Relaxed surfaces of GaAsO4 (P3121)

Miller indices refer to the conventional cell with roughly a = 5.0 Å, c = 11.4 Å. A slab's termination, or an adsorbate's site, needn't be the most stable one. Unless it was free, the lattice is the bulk crystal's, which may come from another functional.

A (01-12) slab (12 As, 12 Ga and 48 O atoms), relaxed in r2SCAN+rVV10:
72
Lattice="4.9291 0 0 0 14.2297 0 0 0 28.1433" pbc="T T F"
O 1.533 0.61 7.598
O 0.637 7.155 7.912
O 3.116 2.811 8.307
O 0.671 9.979 8.431
As 2.181 1.472 8.788
O 2.977 5.764 8.93
O 0.585 4.561 9.011
As 1.33 6.055 9.023
O 2.792 11.579 9.005
Ga 0.167 8.407 9.228
O 0.395 12.72 9.252
Ga 3.764 4.112 9.357
As 1.188 11.251 9.385
Ga 3.6 13.05 9.697
O 3.26 0.546 9.823
O 1.116 2.023 10.044
O 3.697 8.856 10.336
O 1.076 7.143 10.355
O 1.031 10.723 10.992
O 3.493 3.669 11.126
Ga 1.318 1.479 11.744
O 3.15 12.68 11.658
O 0.688 5.149 11.898
As 3.83 8.537 12.013
O 0.411 14.086 12.092
As 4.528 3.985 12.424
O 3.095 7.068 12.366
Ga 2.132 11.213 12.353
O 2.896 1.118 12.626
Ga 1.292 6.734 12.562
O 0.475 8.398 12.571
As 3.789 13.947 12.699
O 0.49 2.629 12.89
O 3.227 9.866 12.851
O 3.564 4.432 13.713
O 1.19 11.727 13.809
O 3.651 13.269 14.226
O 1.122 6.281 14.389
O 3.053 8.024 15.248
O 0.684 0.84 15.349
O 0.506 9.604 15.411
As 1.326 11.065 15.365
Ga 3.767 3.928 15.49
O 2.938 2.265 15.589
As 2.113 6.69 15.658
O 0.637 3.627 15.755
O 2.947 10.928 15.79
Ga 4.548 13.659 15.773
As 1.355 2.156 16.139
O 3.129 5.477 16.226
Ga 3.804 9.346 16.228
O 0.632 12.243 16.373
O 1.128 7.037 17.004
O 3.383 13.978 17.155
O 1.272 1.898 17.833
O 3.664 3.53 17.782
O 3.922 8.933 18.026
O 1.446 10.173 17.961
Ga 1.474 6.46 18.705
As 3.734 13.63 18.776
Ga 2.72 2.287 18.888
As 0.363 9.284 18.952
Ga 1.248 11.721 19.036
O 0.452 13.365 18.993
As 3.94 4.6 19.103
O 3.239 6.126 19.071
O 0.663 4.884 19.246
O 2.965 12.247 19.327
O 3.32 0.761 19.67
O 0.943 7.899 19.703
O 0.214 10.53 20.104
O 3.206 3.549 20.225

A (01-12) slab (18 As, 18 Ga and 72 O atoms), relaxed in r2SCAN+rVV10 with the first 36 atoms held:
108
Lattice="4.9291 0 0 0 14.2297 0 0 0 34.9735" pbc="T T F"
O 3.611 13.366 14.343
O 1.187 6.203 14.5
O 0.758 0.94 15.2
O 3.159 7.898 15.213
Ga 3.827 3.977 15.39
As 1.37 11.099 15.401
O 2.984 2.38 15.727
O 0.624 9.609 15.657
As 2.19 6.64 15.779
O 2.984 10.9 15.831
Ga 4.669 13.755 15.779
O 0.624 3.671 15.901
As 1.37 2.181 16.158
Ga 3.827 9.303 16.168
O 3.159 5.382 16.346
O 0.758 12.34 16.358
O 1.187 7.077 17.058
O 3.611 14.143 17.215
O 1.146 1.698 17.758
O 3.652 8.764 17.915
O 3.222 3.502 18.615
O 0.695 10.46 18.628
Ga 1.362 6.538 18.805
As 3.834 13.66 18.816
O 0.519 4.941 19.142
O 3.088 12.17 19.072
Ga 2.204 2.086 19.194
As 4.654 9.201 19.194
O 0.519 13.461 19.246
O 3.088 6.233 19.316
As 3.834 4.742 19.573
Ga 1.362 11.864 19.583
O 3.222 0.671 19.774
O 0.695 7.943 19.761
O 3.652 9.638 20.473
O 1.146 2.475 20.63
O 1.568 0.576 7.682
O 0.614 7.202 7.871
O 3.128 2.808 8.322
O 0.694 10.047 8.434
As 2.212 1.474 8.848
O 2.977 5.799 8.83
O 0.594 4.612 9.004
As 1.336 6.112 8.979
O 2.839 11.622 9.049
Ga 0.207 8.456 9.213
Ga 3.764 4.17 9.3
As 1.239 11.273 9.432
O 0.449 12.749 9.402
Ga 3.639 13.078 9.78
O 3.306 0.577 9.893
O 1.144 2.044 10.092
O 1.136 7.205 10.304
O 3.77 8.895 10.376
O 1.121 10.661 11.011
O 3.513 3.761 11.086
O 3.15 12.697 11.745
Ga 1.285 1.501 11.799
O 0.726 5.239 11.896
As 3.903 8.52 12.037
O 0.384 14.125 12.193
O 3.145 7.055 12.349
As 4.55 4.072 12.372
Ga 2.191 11.166 12.386
O 0.534 8.372 12.639
O 2.874 1.16 12.67
Ga 1.376 6.728 12.72
As 3.756 13.984 12.788
O 0.481 2.72 12.893
O 3.304 9.841 12.904
O 3.572 4.518 13.663
O 1.174 11.638 13.807
O 3.602 4.253 21.17
O 1.143 11.372 21.337
As 1.329 1.901 22.204
O 0.763 5.985 22.198
Ga 3.851 9.053 22.229
O 3.078 13.084 22.175
O 0.521 0.431 22.324
O 2.999 7.422 22.405
O 2.953 1.775 22.631
Ga 4.627 4.568 22.632
O 0.69 8.763 22.63
As 2.157 11.754 22.617
As 1.43 7.296 23.001
Ga 3.808 0.221 23.129
O 3.183 10.519 23.094
O 0.663 3.104 23.209
O 3.496 4.921 24.039
O 1.166 12.068 23.952
O 1.361 7.011 24.686
O 3.761 8.597 24.711
O 1.5 1.024 24.831
O 3.966 14.029 24.925
As 3.821 4.504 25.645
Ga 1.506 11.534 25.676
As 0.415 0.157 25.839
Ga 2.792 7.361 25.782
Ga 1.326 2.588 25.889
O 0.539 4.237 25.87
As 3.981 9.668 26.033
O 3.282 11.198 25.965
O 3.058 3.091 26.129
O 0.696 9.974 26.235
O 3.372 5.83 26.575
O 0.985 13.01 26.616
O 0.288 1.416 26.978
O 3.217 8.627 27.144
